Relaxed structures: Au3Hf on amorphous Al2O3

The learned potential PET-MAD made the oxide and the electrode by melting and quenching. DFT then relaxed the atoms toward forces of 0.1 eV/Å.

A periodic stack of oxide and electrode (Al58Au50Hf16O87), relaxed in r2SCAN:
211
Lattice="10.5 0 0 0 10.5 0 0 0 27.9295" pbc="T T T"
O 8.856 2.421 0.149
Al 1.514 3.093 0.257
O 0.769 6.676 0.309
O 4.359 10.277 0.3
O 8.859 8.366 0.446
O 9.001 5.821 0.522
O 6.433 6.724 0.465
Al 8.389 10.161 0.503
O 3.279 2.55 0.629
Al 4.664 1.377 0.72
O 0.912 1.397 1.14
O 0.127 3.942 1.093
Al 5.116 5.796 1.15
O 2.014 9.045 1.33
Al 7.481 7.764 1.371
O 3.5 6.365 1.478
O 6.957 9.384 1.585
Al 10.448 5.638 1.67
Al 9.178 2.373 1.915
O 8.59 0.661 2.005
O 5.799 1.416 2.097
O 7.849 3.434 2.54
O 5.795 5.024 2.54
Al 6.894 0.084 2.843
Al 0.873 1.028 2.853
O 1.132 6.221 2.891
O 7.402 7.035 2.985
Al 2.07 9.349 2.97
Al 7.665 5.165 3.119
Al 2.821 6.476 3.083
Al 6.452 2.578 3.263
O 9.412 5.498 3.265
O 10.365 2.363 3.359
O 0.358 9.874 3.424
O 2.523 0.547 3.455
O 2.816 8.061 3.895
O 3.344 5.136 4.077
O 6.017 9.416 4.129
O 7.197 1.252 4.224
Al 5.164 4.931 4.228
O 5.117 3.131 4.253
Al 0.138 6.121 4.378
Al 6.579 7.741 4.364
O 7.038 4.751 4.745
O 5.267 6.649 4.843
Al 0.117 2.999 5.034
Al 0.06 9.415 5.11
O 0.418 7.659 5.229
Al 2.532 0.811 5.255
O 0.796 4.7 5.259
O 1.511 2.133 5.522
O 9.019 2.739 5.75
Al 2.571 4.84 5.697
Al 2.418 8.16 5.685
Al 5.285 10.001 5.696
O 4.242 0.959 5.756
O 7.584 7.798 5.812
O 1.707 9.798 5.771
Al 7.84 1.275 5.912
Al 4.932 2.622 5.944
O 9.169 10.179 5.857
Al 7.757 3.952 6.178
O 4.176 8.712 6.219
O 2.855 6.534 6.316
O 3.867 3.918 6.423
O 6.612 2.608 6.516
Al 4.597 6.99 6.501
O 6.747 10.389 6.624
Al 8.042 9.212 6.845
O 8.319 5.206 7.173
Al 7.431 6.653 7.257
O 5.764 6.552 7.626
O 8.198 8.036 8.181
Au 9.49 0.977 8.661
Au 2.787 4.073 8.687
Au 10.476 3.631 8.972
Au 0.983 9.283 9.029
Au 1.845 1.406 9.057
Au 0.639 6.469 9.091
Au 4.079 10.153 9.386
Hf 8.771 7.861 10.107
Au 3.041 7.673 10.336
Au 5.837 8.433 10.53
Au 4.146 2.184 10.709
Au 4.155 5.212 10.846
Hf 8.866 2.44 10.922
Au 6.657 0.688 10.963
Au 6.557 3.886 11.024
Au 9.635 5.227 11.147
Hf 1.741 3.693 11.155
Au 9.431 10.158 11.271
Hf 2.277 10.369 11.422
Au 0.608 7.867 11.668
Au 7.218 6.599 12.004
Au 0.513 1.672 12.479
Hf 4.297 7.227 12.856
Au 1.74 5.704 12.99
Hf 7.211 9.181 13.038
Au 4.529 10.098 13.08
Hf 5.85 2.255 13.152
Au 3.089 2.002 13.415
Au 8.436 1.263 13.582
Au 9.695 3.777 13.72
Hf 9.562 6.513 13.651
Au 4.207 4.558 13.755
Au 6.985 4.718 13.899
Au 2.18 8.827 13.883
Au 9.857 9.303 13.905
Au 1.002 0.823 15.086
Hf 1.733 3.925 15.155
Au 5.42 8.345 15.327
Au 6.519 0.397 15.437
Au 3.057 6.583 15.464
Hf 3.677 0 15.734
Au 8.017 7.483 15.665
Au 4.756 2.612 15.754
Hf 7.822 2.845 15.797
Au 0.455 7.62 15.907
Hf 5.667 5.703 16.029
Au 9.828 5.081 16.169
Hf 9.148 10.121 16.513
Au 10.083 2.243 17.071
Au 2.355 2.13 17.266
Au 1.502 9.717 17.369
Au 3.436 4.645 17.583
Au 6.188 3.669 17.896
Au 7.793 5.943 18.087
Au 2.319 7.236 18.148
Au 7.394 8.815 18.192
Au 4.687 9.648 18.173
Au 5.088 6.93 18.473
Hf 9.98 7.549 18.543
Au 0.627 4.81 18.656
Au 7.375 1.062 18.866
Hf 4.678 1.714 19.079
Hf 8.668 3.606 19.102
Au 9.922 0.009 19.194
Au 2.183 0.71 19.616
Au 0.31 2.484 20.398
Al 6.719 5.505 20.409
O 2.307 6.278 20.406
O 9.954 7.564 20.596
O 5.258 1.926 20.934
O 8.061 4.354 20.951
O 5.197 4.717 21.044
O 7.039 7.038 21.213
Al 3.774 5.821 21.28
Al 0.914 6.77 21.344
Al 6.569 0.519 21.443
Al 8.51 7.998 21.631
O 7.472 9.443 21.665
Al 9.579 4.033 21.916
O 4.346 7.323 22.104
Al 5.902 8.29 22.12
Al 5.658 3.183 22.252
O 0.215 5.367 22.275
O 5.189 10.012 22.285
O 7.091 1.837 22.595
O 1.45 7.778 22.686
O 2.932 5.309 22.787
O 9.138 7.646 23.27
O 4.511 2.205 23.403
O 9.282 3.501 23.545
O 6.08 4.369 23.492
Al 3.031 7.116 23.498
Al 4.352 0.309 23.567
Al 1.396 5.044 23.585
O 6.493 7.61 23.647
Al 8.14 2.268 23.946
O 2.652 0.756 24.067
O 1.397 3.368 24.13
Al 5.915 5.961 24.121
Al 2.901 2.517 24.211
Al 0.214 7.647 24.175
O 3.33 8.761 24.498
O 1.458 6.422 24.679
O 4.314 6.415 24.742
Al 7.97 7.67 24.721
O 0.392 9.415 24.665
O 9.501 1.395 24.828
Al 2.04 9.885 24.969
O 5.271 0.439 25.09
O 7.922 9.474 25.124
Al 10.477 2.936 25.211
Al 5.347 2.222 25.296
O 7.086 2.406 25.347
Al 9.479 10.229 25.427
O 7.106 6.186 25.481
O 3.813 3.089 25.586
O 9.549 7.431 25.732
Al 4.301 7.835 25.735
Al 6.445 9.979 26.04
O 9.947 4.282 26.129
O 5.725 8.481 26.343
O 1.02 2.21 26.636
O 2.045 10.158 26.712
Al 6.62 5.594 27.015
O 3.188 7.678 27.098
Al 7.282 2.318 27.177
O 9.8 10.366 27.176
O 7.231 0.461 27.286
O 5.431 2.342 27.288
Al 3.932 3.635 27.258
O 7.396 4.123 27.358
Al 9.764 7.159 27.439
Al 0.799 0.668 27.472
O 2.382 4.575 27.512
O 4.94 5.064 27.476
Al 9.172 4.166 27.641
Al 2.423 6.29 27.876
Al 3.037 9.279 27.925

A periodic stack of oxide and electrode (Al58Au50Hf16O87), relaxed in r2SCAN:
211
Lattice="10.5 0 0 0 10.5 0 0 0 27.6524" pbc="T T T"
O 10.155 0.949 0.007
O 7.432 2.561 0.234
O 2.626 1.802 0.261
O 7.022 7.581 0.428
O 2.445 9.848 0.512
Al 2.378 7.949 0.708
Al 8.499 1.249 0.823
Al 0.555 9.977 0.874
O 4.264 7.998 1.013
O 5.358 3.648 1.104
Al 7.163 4.264 1.099
O 0.489 3.149 1.245
Al 1.605 4.631 1.295
O 2.425 6.346 1.522
O 0.777 8.309 1.623
Al 2.688 0.811 1.668
O 0.08 5.38 1.993
Al 7.408 7.269 2.184
O 1.107 0.493 2.333
O 6.801 5.641 2.284
O 8.876 0.725 2.398
O 8.167 3.687 2.443
Al 4.368 3.35 2.531
Al 9.904 3.804 2.491
O 2.84 4.228 2.667
Al 0.187 7.001 2.662
Al 4.663 8.188 2.709
O 3.905 1.583 2.779
O 8.966 7.349 3.049
O 6.37 8.489 3.017
Al 2.822 5.931 3.18
Al 10.255 0.951 3.427
O 3.805 9.46 3.593
O 4.286 6.742 3.681
O 10.268 2.719 3.851
O 5.357 3.834 3.918
Al 7.241 4.572 3.862
O 1.395 6.589 3.957
Al 4.38 0.574 4.136
O 9.143 5.092 4.537
O 6.101 0.468 4.592
Al 6.589 9.242 4.677
O 6.946 6.177 4.836
O 10.344 10.418 4.778
Al 8.654 6.839 4.862
O 7.615 3.181 5.074
Al 9.383 3.467 5.218
Al 5.298 6.624 5.235
O 8.056 8.633 5.292
O 2.932 3.049 5.518
Al 4.527 3.83 5.523
Al 3.525 8.996 5.467
O 5.24 8.393 5.562
O 3.561 0.268 5.715
O 10.125 7.478 5.74
Al 6.77 1.789 5.755
Al 1.229 6.686 5.778
Al 9.668 9.23 5.769
O 2.416 7.918 6.089
O 4.588 5.401 6.171
O 5.194 2.371 6.365
O 1.22 5.095 6.432
O 10.307 2.675 6.512
O 7.928 1.05 6.728
Al 3.506 1.746 6.706
Al 1.499 3.42 6.681
Al 9.478 1.294 7.432
O 9.844 9.932 7.397
O 2.27 2.253 7.788
Au 6.073 5.36 8.599
Au 8.322 3.804 8.81
Au 9.152 6.409 8.911
Hf 9.618 9.055 9.143
Au 3.725 6.603 9.273
Au 10.154 2.073 9.715
Au 3.582 0.986 9.804
Au 1.214 7.491 10.113
Au 4.417 3.797 10.204
Au 1.077 10.306 10.437
Au 7.302 8.087 10.458
Au 6.853 2.502 10.84
Hf 7.423 5.325 10.949
Au 8.575 0.169 11.003
Hf 3.425 8.906 10.971
Au 5.807 10.338 11.102
Au 10.419 4.5 11.255
Au 2.007 2.655 11.43
Hf 2.627 5.411 11.534
Au 5.161 6.813 11.937
Au 9.547 7.041 12.033
Hf 4.488 1.887 12.427
Hf 10.25 1.876 12.796
Au 2.261 0.15 12.982
Au 5.572 4.316 13.065
Au 1.827 7.687 13.147
Hf 7.368 9.053 13.149
Au 10.141 9.552 13.113
Au 8.416 3.911 13.199
Au 7.499 1.338 13.331
Au 4.574 9.144 13.493
Au 2.643 4.067 13.887
Hf 0.136 5.486 14.047
Au 7.499 6.374 13.983
Hf 4.208 6.42 14.509
Au 3.618 1.649 15.115
Au 0.876 1.543 15.325
Hf 1.252 9.352 15.413
Au 6.005 0.467 15.459
Hf 6.193 3.248 15.534
Au 9.102 8.463 15.556
Hf 8.779 0.626 15.659
Au 6.385 8.323 15.744
Au 8.881 3.297 15.881
Au 1.768 6.717 16.018
Au 3.731 8.756 16.209
Au 1.029 4.086 16.314
Au 3.839 4.386 16.464
Au 9.231 5.936 16.532
Au 6.285 5.787 16.62
Au 2.606 0.706 17.864
Au 5.263 2.121 17.896
Au 10.431 9.709 17.927
Au 10.473 1.917 18.113
Au 7.867 0.583 18.225
Au 5.273 9.925 18.215
Hf 7.859 8.385 18.46
Au 7.881 3.224 18.691
Au 2.53 3.272 18.714
Au 0.022 7.173 18.795
Au 5.013 7.313 18.821
Hf 2.458 8.635 18.757
Hf 10.388 4.473 19.032
Hf 5.182 4.621 18.983
Au 7.804 5.839 19.128
Au 2.525 5.946 19.133
Al 3.652 0.466 20.332
O 7.953 8.68 20.503
O 2.411 9.629 20.569
O 4.85 1.81 20.665
O 7.742 0.906 20.824
O 10.375 3.63 20.936
Al 9.002 2.304 20.994
O 4.984 4.382 21.045
O 10.212 0.948 21.132
Al 8.92 10.062 21.204
Al 6.109 0.871 21.446
O 2.395 1.629 21.354
Al 7.679 7.032 21.376
O 4.965 9.997 21.351
Al 1.111 10.419 21.513
Al 3.893 2.969 21.561
O 10.423 9.023 21.679
Al 1.277 2.99 21.802
O 5.85 7.149 21.826
O 2.576 4.175 22.102
O 7.49 5.235 22.22
Al 5.757 5.424 22.203
Al 4.946 8.567 22.326
O 8.642 2.582 22.801
O 8.354 7.514 23.027
O 8.53 10.063 23.008
O 6.363 1.422 23.06
Al 9.69 8.655 23.228
Al 8.431 4.266 23.325
O 1.349 10.484 23.329
O 4.225 2.811 23.361
O 3.502 8.527 23.371
O 0.869 2.728 23.533
Al 3.46 4.361 23.642
O 4.973 5.296 23.801
O 5.881 8.985 23.795
Al 8.004 1.089 23.85
O 9.841 4.958 24.131
Al 2.002 9.044 24.099
Al 7.256 8.063 24.334
Al 0.652 1.212 24.405
O 0.496 8.137 24.374
Al 5.372 1.929 24.479
Al 0.718 4.073 24.678
O 2.308 4.92 24.839
Al 4.441 9.394 24.847
O 7.557 4.253 24.873
O 9.53 0.776 24.951
O 4.284 0.669 25.085
O 6.878 1.041 25.336
Al 5.95 5.042 25.383
O 6.788 6.712 25.414
O 8.357 8.677 25.587
O 2.769 9.42 25.618
O 1.607 1.468 25.817
O 5.316 3.324 25.82
Al 8.988 4.676 25.96
Al 0.372 7.634 26.106
O 10.381 3.533 26.167
O 5.42 8.975 26.323
O 9.645 6.41 26.366
Al 9.207 10.181 26.352
Al 3.041 0.576 26.528
Al 2.87 5.585 26.465
O 4.618 6.023 26.549
Al 6.309 0.002 26.669
Al 8.008 7.001 26.712
O 1.954 7.115 26.749
O 10.495 9.112 26.974
Al 0.961 2.449 27.304
O 7.769 5.142 27.29
Al 5.343 7.514 27.318
Al 5.681 2.549 27.398
O 2.171 4.303 27.351
O 5.081 0.916 27.534
O 7.845 10.382 27.518

A periodic stack of oxide and electrode (Al58Au50Hf16O87), relaxed in r2SCAN:
211
Lattice="10.5 0 0 0 10.5 0 0 0 28.2436" pbc="T T T"
O 8.501 8.648 0.197
O 0.769 0.959 0.344
O 6.26 0.311 0.433
O 5.892 7.672 0.499
O 8.435 2.235 0.568
Al 6.588 6.087 0.571
Al 9.567 7.348 0.773
Al 6.808 9.123 0.782
Al 9.95 1.699 1.221
Al 2.274 1.567 1.327
O 5.106 5.2 1.346
Al 3.539 6.187 1.289
Al 2.088 8.882 1.534
O 8.142 6.446 1.553
Al 7.251 1.153 1.81
O 0.582 7.812 1.755
O 3.257 2.9 2.031
O 6.152 2.417 2.275
Al 4.914 3.586 2.328
O 2.257 5.34 2.28
O 3.335 7.762 2.256
O 2.427 10.499 2.268
O 0.746 2.287 2.428
O 7.032 9.784 2.481
O 9.024 0.966 2.578
Al 1.14 6.53 2.965
Al 8.357 6.119 3.226
O 10.1 5.764 3.295
Al 2.466 3.718 3.424
Al 10.276 1.413 3.728
O 4.201 4.308 3.838
O 7.956 4.551 3.924
Al 2.452 0.333 4.017
Al 3.713 7.861 4.088
Al 6.957 9.04 4.066
O 8.187 7.618 4.162
O 1.822 7.385 4.343
O 5.561 7.949 4.254
O 2.744 2.021 4.444
O 0.725 0.088 4.471
Al 9.944 4.459 4.518
O 1.296 4.442 4.684
O 3.48 9.573 4.669
O 9.832 2.696 4.779
Al 4.428 4.906 5.458
O 3.92 6.629 5.507
O 7.038 10.217 5.466
O 5.464 2.386 5.592
Al 7.506 4.367 5.655
Al 8.733 7.196 5.844
Al 3.779 2.193 5.922
O 6.075 5.378 5.917
O 9.057 5.427 5.908
Al 5.606 7.235 5.968
O 10.204 8.112 6.04
Al 1.391 7.413 6.062
Al 0.289 9.842 6.087
Al 6.728 1.389 6.201
O 7.91 2.772 6.419
O 3.332 3.878 6.422
Al 1.611 4.318 6.465
Al 3.557 9.688 6.511
Al 9.666 2.282 6.573
O 7.257 7.732 6.592
O 1.869 9.055 6.603
O 9.787 0.571 6.687
O 3.425 0.833 6.884
O 5.007 8.753 6.854
O 0.401 3.329 7.129
O 1.528 6.002 7.123
Al 6.698 9.333 7.276
O 6.487 0.578 7.783
Au 1.833 8.989 9.132
Hf 1.769 6.102 9.235
Au 5.835 5.579 9.291
Au 9.119 9.736 9.338
Au 4.088 7.553 9.408
Au 7.445 3.431 9.48
Au 10.11 4.34 9.527
Au 4.754 2.998 9.582
Au 6.828 8.307 9.679
Hf 6.775 0.701 9.784
Au 3.098 0.904 10.021
Au 2.11 3.455 10.24
Au 9.24 1.739 10.446
Au 10.322 7.524 10.524
Au 8.133 5.882 11.017
Au 0.611 10.419 11.132
Au 4.942 9.79 11.459
Hf 2.433 8.209 11.671
Hf 5.915 4.162 11.84
Au 3.044 5.499 11.84
Au 5.447 6.966 12.028
Hf 0.262 5.215 12.111
Au 0.724 2.355 12.538
Au 7.298 9.058 12.592
Au 6.417 1.427 12.656
Au 8.552 3.422 12.653
Hf 3.351 1.09 12.797
Hf 9.087 0.517 13.288
Au 9.658 8.127 13.517
Hf 7.554 6.294 13.721
Au 1.259 10.064 13.76
Au 3.833 8.833 13.924
Au 1.518 6.899 13.995
Au 4.619 3.181 14.054
Au 1.991 4.158 14.25
Hf 4.329 5.965 14.389
Au 9.732 4.984 14.81
Hf 7.215 3.29 15.017
Au 4.768 0.548 15.324
Au 9.887 2.229 15.445
Au 2.271 1.748 15.561
Au 7.474 0.487 15.688
Au 7.561 8.145 15.785
Au 10.086 9.931 16.017
Au 4.881 8.104 16.286
Hf 2.377 9.549 16.274
Hf 10.076 7.194 16.417
Au 2.485 6.532 16.535
Au 4.176 4.126 16.577
Hf 6.448 5.799 16.859
Hf 1.23 3.953 17.049
Au 9.038 4.082 17.502
Au 6.608 2.806 17.683
Hf 9.132 1.292 18.101
Au 1.455 1.395 18.298
Au 6.249 0.1 18.39
Au 8.559 9.099 18.412
Au 0.914 8.877 18.572
Au 4.198 1.914 18.701
Au 0.541 6.04 18.846
Au 8.307 6.419 18.759
Au 3.599 9.657 18.826
Au 5.825 7.758 18.929
Au 5.235 4.928 19.215
Hf 3.163 6.847 19.207
Au 2.51 3.977 19.394
O 9.098 1.347 20.124
Al 8.503 10.069 20.74
Al 8.192 2.29 21.332
O 3.133 6.94 21.28
O 10.181 9.498 21.316
O 6.931 3.501 21.53
O 2.689 10.207 21.598
O 4.861 1.475 21.695
O 1.292 1.838 21.748
O 7.495 0.682 21.821
O 5.266 8.998 21.779
Al 0.964 0.048 21.874
O 3.62 3.677 21.853
O 6.625 6.043 21.869
O 7.991 8.602 21.898
Al 3.506 8.651 21.937
Al 3.1 1.6 21.964
Al 5.318 3.165 22.075
O 9.285 3.448 22.132
Al 2.929 5.303 22.213
Al 6.49 7.708 22.186
Al 9.622 7.972 22.174
Al 5.869 0.14 22.263
O 9.347 6.197 22.33
Al 7.921 4.965 22.424
Al 0.473 3.226 22.54
O 1.24 4.878 22.699
O 0.362 7.723 23.492
Al 0.101 5.961 23.593
O 3.158 8.278 23.624
O 0.841 10.29 23.601
O 3.093 1.483 23.778
O 3.76 5.623 23.768
O 5.439 3.13 23.852
O 5.567 0.207 23.971
O 6.066 7.697 23.961
O 0.54 2.646 24.202
O 7.798 5.119 24.215
Al 1.551 8.733 24.451
Al 1.575 1.055 24.61
Al 4.372 7.197 24.553
Al 4.635 1.687 24.694
Al 4.69 4.44 24.809
Al 6.961 6.454 24.937
O 0.032 5.334 25.268
Al 5.596 9.728 25.488
O 5.399 5.856 25.572
O 3.852 3.178 25.702
O 2.1 9.983 25.663
Al 0.289 3.463 25.764
O 1.839 7.368 25.782
O 8.313 7.107 25.939
O 4.435 8.389 25.949
O 4.796 0.673 26.183
O 7.117 9.536 26.204
O 1.308 1.774 26.277
Al 9.041 5.527 26.503
O 10.128 9.604 26.521
O 9.229 3.653 26.579
Al 8.596 8.821 26.613
Al 2.674 2.791 26.889
O 1.599 4.216 26.905
Al 1.36 6.017 26.888
Al 2.957 8.232 26.887
Al 1.05 10.434 27.086
O 6.171 2.778 27.318
Al 7.76 3.321 27.572
Al 5.232 1.401 27.706
O 7.556 5.131 27.652
O 10.25 6.31 27.721
O 2.815 6.632 27.954
O 3.412 1.755 28.12
O 2.19 9.279 28.088

A periodic stack of oxide and electrode (Al58Au50Hf16O87), relaxed in r2SCAN:
211
Lattice="10.5 0 0 0 10.5 0 0 0 27.8918" pbc="T T T"
O 7.722 2.723 0.043
O 8.688 5.331 0.124
O 7.979 0.046 0.273
O 5.021 2.856 0.422
Al 4.789 4.742 0.61
O 5.622 6.321 0.613
Al 7.45 6.56 0.624
O 3.374 8.236 0.662
O 3.011 4.799 0.951
Al 5.215 8.083 1.094
Al 1.827 7.264 1.191
O 4.04 0.404 1.267
Al 6.526 2.716 1.343
O 0.455 5.935 1.418
O 7.052 8.17 1.428
Al 2.424 9.921 1.374
Al 0.295 1.813 1.453
Al 8.196 0.333 1.958
O 1.162 3.188 1.979
O 1.178 8.742 1.964
O 6.173 4.267 2.093
O 1.544 0.762 2.174
O 6.587 1.159 2.283
O 9.319 1.662 2.448
Al 1.933 4.755 2.436
O 8.114 6.187 2.398
O 9.053 9.387 2.437
O 2.579 6.514 2.743
O 5.052 9.037 2.689
Al 5.032 0.332 2.794
Al 9.879 5.921 2.906
Al 8.084 7.984 2.887
Al 2.228 2.117 3.239
O 3.085 3.718 3.447
Al 0.093 9.082 3.462
Al 6.527 5.243 3.58
O 3.788 1.187 3.749
O 0.565 4.989 3.817
O 5.318 6.58 3.763
O 9.657 7.43 3.867
Al 9.646 1.696 4.229
Al 3.581 6.746 4.153
Al 5.562 8.495 4.329
O 0.913 2.024 4.525
O 7.305 8.122 4.521
O 9.641 10.462 4.51
O 1.274 8.921 4.709
O 5.781 10.428 4.707
O 5.778 4.05 4.824
O 7.98 5.326 4.789
O 7.967 2.239 4.912
Al 4.003 3.976 4.96
O 3.938 8.248 5.104
O 3.026 5.483 5.302
Al 1.288 5.01 5.419
Al 4.183 1.084 5.517
Al 8.519 7.081 5.496
Al 6.955 0.911 5.685
Al 2.515 9.083 5.835
O 3.346 2.647 5.884
Al 7.425 3.921 5.851
O 2.778 0.274 6.191
Al 9.686 10.133 6.203
Al 1.625 1.916 6.274
O 0.297 6.053 6.43
O 9.572 8.42 6.437
O 0.993 3.669 6.543
O 5.556 1.389 6.72
O 8.189 0.415 6.83
O 0.112 1 6.901
O 8.815 3.398 7.029
O 1.977 8.212 7.312
Al 0.292 7.551 7.371
Al 9.158 1.747 7.762
Hf 10.238 4.594 7.896
Au 7.83 6.37 7.861
Au 5.754 4.456 7.965
Hf 5.178 1.866 8.676
Au 3.135 5.161 8.793
Au 2.478 2.498 8.962
Au 5.389 7.005 9.142
Hf 2.681 7.867 9.22
Au 7.636 0.413 9.582
Au 5.099 9.675 9.64
Au 0.013 6.884 9.69
Au 2.397 10.479 9.8
Au 10.33 2.529 9.861
Au 7.449 3.05 9.96
Hf 7.846 8.253 10.168
Au 10.139 10.003 10.407
Au 8.008 5.619 10.623
Hf 5.333 4.754 10.894
Hf 1.601 4.614 11.003
Au 3.617 2.745 11.496
Au 3.617 6.747 11.62
Au 5.838 1.023 11.836
Au 1.526 8.541 11.77
Hf 8.617 1.219 12.145
Au 5.967 8.412 12.226
Au 0.899 1.694 12.318
Au 9.555 3.844 12.326
Au 10.281 6.426 12.432
Au 3.257 0.199 12.533
Au 8.935 8.846 12.759
Au 6.882 3.521 13.006
Hf 7.473 6.291 13.254
Au 4.718 5.169 13.638
Au 2.024 3.928 13.804
Hf 2.052 6.647 14.007
Hf 4.562 2.35 14.197
Au 5.233 10.139 14.39
Au 9.993 0.36 14.486
Au 1.832 9.353 14.463
Au 7.431 1.528 14.874
Hf 9.85 3.117 14.994
Au 2.013 1.531 15.148
Au 5.562 7.451 15.056
Au 9.556 6.815 15.229
Hf 7.771 9.217 15.256
Au 7.652 4.69 15.598
Au 1.073 5.076 16.237
Au 3.979 4.984 16.272
Au 3.064 7.781 16.338
Hf 0.439 8.598 16.744
Hf 3.813 10.433 16.726
Au 5.575 2.24 16.883
Au 7.438 7.271 17.215
Au 9.14 0.16 17.269
Au 0.366 2.723 17.617
Au 3.06 2.678 17.697
Au 8.184 2.741 17.677
Au 6.344 9.848 17.801
Hf 9.344 5.372 17.989
Hf 4.877 7.21 18.129
Au 1.483 0.261 18.194
Au 6.431 4.85 18.248
Au 1.509 6.784 18.573
Au 9.449 8.236 18.935
Au 3.704 5.039 19.146
Au 3.909 9.445 19.307
O 9.486 5.177 19.995
Al 10.452 6.703 20.843
O 10.454 10.464 20.908
O 2.816 10.496 21.103
Al 8.928 4.038 21.213
O 7.728 1.148 21.408
O 7.172 3.737 21.371
O 1.313 7.84 21.467
Al 1.315 9.607 21.46
O 10.114 2.788 21.608
O 9.077 7.502 21.595
Al 9.413 1.06 21.677
O 0.919 5.448 21.836
O 4.787 2.397 21.882
Al 3.379 1.313 22.048
Al 6.531 2.17 22.048
O 6.346 6.749 22.27
O 2.452 2.83 22.431
Al 0.947 3.743 22.391
Al 7.004 5.113 22.491
Al 2.008 6.702 22.717
Al 7.803 7.814 22.71
O 8.764 4.97 22.762
Al 4.02 3.743 22.954
O 3.408 5.461 22.968
O 3.53 7.9 22.982
Al 4.797 6.661 23.234
O 1.468 9.898 23.279
O 5.666 4.536 23.433
O 7.147 9.252 23.35
O 9.359 0.627 23.475
O 3.897 0.444 23.588
O 6.468 1.537 23.829
Al 3.105 9.38 23.796
Al 7.683 0.215 24.031
O 0.443 4.189 24
Al 9.826 5.768 24.099
O 8.303 6.91 24.221
O 0.867 6.973 24.246
Al 0.32 0.222 24.328
Al 4.872 1.436 24.698
O 4.254 3.093 24.671
O 5.402 6.575 24.913
O 0.901 1.692 25.194
Al 5.174 4.671 25.275
Al 0.13 3.361 25.486
Al 7.119 6.607 25.489
O 2.954 8.721 25.46
Al 1.214 8.084 25.691
O 7.783 0.075 25.822
O 9.53 5.238 25.796
O 0.419 9.707 25.754
O 9.021 2.718 25.893
O 6.828 4.846 25.995
O 4.538 0.645 26.269
Al 1.243 0.862 26.741
Al 8.238 4.107 26.747
O 4.12 4.697 26.704
O 0.932 4.24 26.895
O 7.618 7.582 26.879
Al 3.807 9.373 26.896
Al 8.563 1.337 27.014
Al 7.216 9.34 27.107
O 1.025 7.144 27.212
O 2.501 2.215 27.33
Al 2.596 3.979 27.318
Al 10.422 5.689 27.425
O 5.475 9.034 27.42
O 2.308 10.207 27.505
O 10.322 1.291 27.74
Al 4.042 1.502 27.765
